Relaxed surfaces of MoSSe (P-3m1)

Miller indices refer to the conventional cell with roughly a = 3.2 Å, c = 12.8 Å. A slab's termination, or an adsorbate's site, needn't be the most stable one. Unless it was free, the lattice is the bulk crystal's, which may come from another functional.

A (0001) slab (2 Mo, 2 S and 2 Se atoms), relaxed in r2SCAN+rVV10:
6
Lattice="3.238 0 0 -1.619 2.8042 0 0 0 24.0959" pbc="T T F"
Se 0 1.869 7.284
Mo 1.619 0.935 8.973
S 0 1.869 10.496
S 1.619 0.935 13.6
Mo 0 1.869 15.123
Se 1.619 0.935 16.812

A (0001) slab (2 Mo, 2 S and 2 Se atoms), relaxed in r2SCAN+rVV10:
6
Lattice="3.238 0 0 -1.619 2.8042 0 0 0 24.2666" pbc="T T F"
S 1.619 0.935 7.29
Mo 0 1.869 8.813
Se 1.619 0.935 10.504
Se 0 1.869 13.763
Mo 1.619 0.935 15.454
S 0 1.869 16.977
